Relaxed structures: Im-3m Na(100) on I4/mcm Ta2B(211)

4 cells of Na(100) on 2 of Ta2B(211), with [010] along [11-3]; the film is strained by +1.6% and −0.2% in the plane and −0.6% along its normal. The learned potential PET-MAD placed the film on the substrate, for up to three pairs of terminations. DFT then relaxed up to 6 Å on each side of the interface, with the rest of the substrate held and the rest of the film rigid, and the same atoms of each slab alone.

The interface (B24Na24Ta48), relaxed in r2SCAN+rVV10:
96
Lattice="3.7326 7.4747 0 -5.7634 7.4747 0 0 0 38.4" pbc="T T F"
B 0.86 3.3 7.151
Ta -1.471 7.02 7.245
Ta 3.277 7.02 7.245
B -0.155 10.775 7.151
Ta -1.547 3.808 7.333
Ta -2.562 11.283 7.333
Ta -3.717 8.738 7.497
Ta 1.031 8.738 7.497
B -0.197 1.941 7.815
Ta -3.87 5.661 7.751
Ta 0.878 5.661 7.751
B -1.213 9.415 7.815
B -2.795 7.215 9.258
B 1.953 7.215 9.258
Ta 0.836 3.442 9.443
Ta -0.18 10.917 9.443
Ta -1.472 5.224 9.695
Ta -5.107 7.812 9.661
Ta -0.359 7.812 9.661
Ta -2.487 12.699 9.695
Ta -1.578 2.156 10.015
Ta -2.593 9.631 10.015
B -3.784 5.833 10.16
B 0.964 5.833 10.16
B -0.477 3.794 11.489
B -1.493 11.269 11.489
Ta -2.69 7.363 11.646
Ta 2.058 7.363 11.646
Ta 0.736 1.778 11.981
Ta -2.767 4.269 11.979
Ta 1.981 4.268 11.979
Ta -0.279 9.253 11.981
Ta -0.354 6.177 12.36
Ta -1.369 13.652 12.36
B -1.638 2.149 12.55
B -2.653 9.623 12.55
B -3.897 7.874 13.689
B 0.851 7.874 13.689
Ta -0.432 3.845 13.879
Ta -1.448 11.32 13.879
Ta -0.501 0.79 14.256
Ta -2.732 5.751 14.259
Ta 2.018 5.754 14.263
Ta -1.517 8.263 14.251
Ta -3.856 10.141 14.61
Ta 0.893 10.137 14.611
B -0.3 6.222 14.759
B -1.328 13.689 14.771
B -2.725 11.691 16.045
B -1.714 4.2 16.055
Ta -3.941 7.864 16.23
Ta 0.81 7.864 16.238
Ta 0.723 4.782 16.544
Ta -0.291 12.255 16.539
Ta -0.421 2.206 16.59
Ta -1.441 9.684 16.571
Ta -1.596 6.588 16.783
Ta 3.149 6.604 16.822
B -3.76 10.255 16.995
B 0.99 10.25 17.004
B -5.302 8.114 18.424
B -0.569 8.083 18.399
Ta -2.647 11.841 18.434
Ta -1.639 4.366 18.452
Ta -2.785 8.789 18.797
Ta 1.961 8.798 18.85
Ta -3.941 6.189 18.861
Ta 0.814 6.196 18.889
Ta 0.709 3.043 19.04
B -1.639 6.71 19.033
Ta -0.335 10.449 19.046
B 3.143 6.746 19.117
Na -4.867 8.249 21.217
Na -1.145 7.399 21.343
Na -2.456 12.726 21.337
Na -2.536 4.152 21.495
Na 0.437 4.281 22.248
Na 1.698 8.313 22.348
Na -2.022 10.011 22.826
Na -3.769 6.33 23.745
Na 0.754 1.78 25.014
Na -0.718 7.109 25.046
Na 2.663 5.389 25.093
Na 0.947 10.773 25.106
Na -0.024 4.384 27.26
Na -3.839 6.253 27.26
Na 1.842 8.122 27.26
Na -1.973 9.991 27.26
Na -0.996 7.189 29.306
Na -4.811 9.058 29.306
Na 0.87 10.927 29.306
Na -2.945 12.795 29.306
Na -0.015 4.387 31.441
Na -3.83 6.256 31.441
Na 1.851 8.125 31.441
Na -1.963 9.993 31.441

The strained slab of Im-3m Na(100) alone (Na24), relaxed in r2SCAN+rVV10:
24
Lattice="3.7326 7.4747 0 -5.7634 7.4747 0 0 0 24" pbc="T T F"
Na -0.978 7.165 6.783
Na -4.795 9.042 6.796
Na 0.887 10.903 6.792
Na -2.932 12.767 6.797
Na -0.02 4.372 8.932
Na -3.825 6.231 8.919
Na 1.847 8.103 8.925
Na -1.958 9.97 8.928
Na -0.994 7.172 10.973
Na -4.809 9.029 10.967
Na 0.872 10.901 10.972
Na -2.937 12.774 10.969
Na -0.021 4.363 13.036
Na -3.835 6.232 13.036
Na 1.846 8.1 13.036
Na -1.969 9.969 13.036
Na -0.993 7.168 15.083
Na -4.807 9.036 15.083
Na 0.874 10.905 15.083
Na -2.941 12.774 15.083
Na -0.011 4.366 17.217
Na -3.826 6.235 17.217
Na 1.855 8.103 17.217
Na -1.96 9.972 17.217
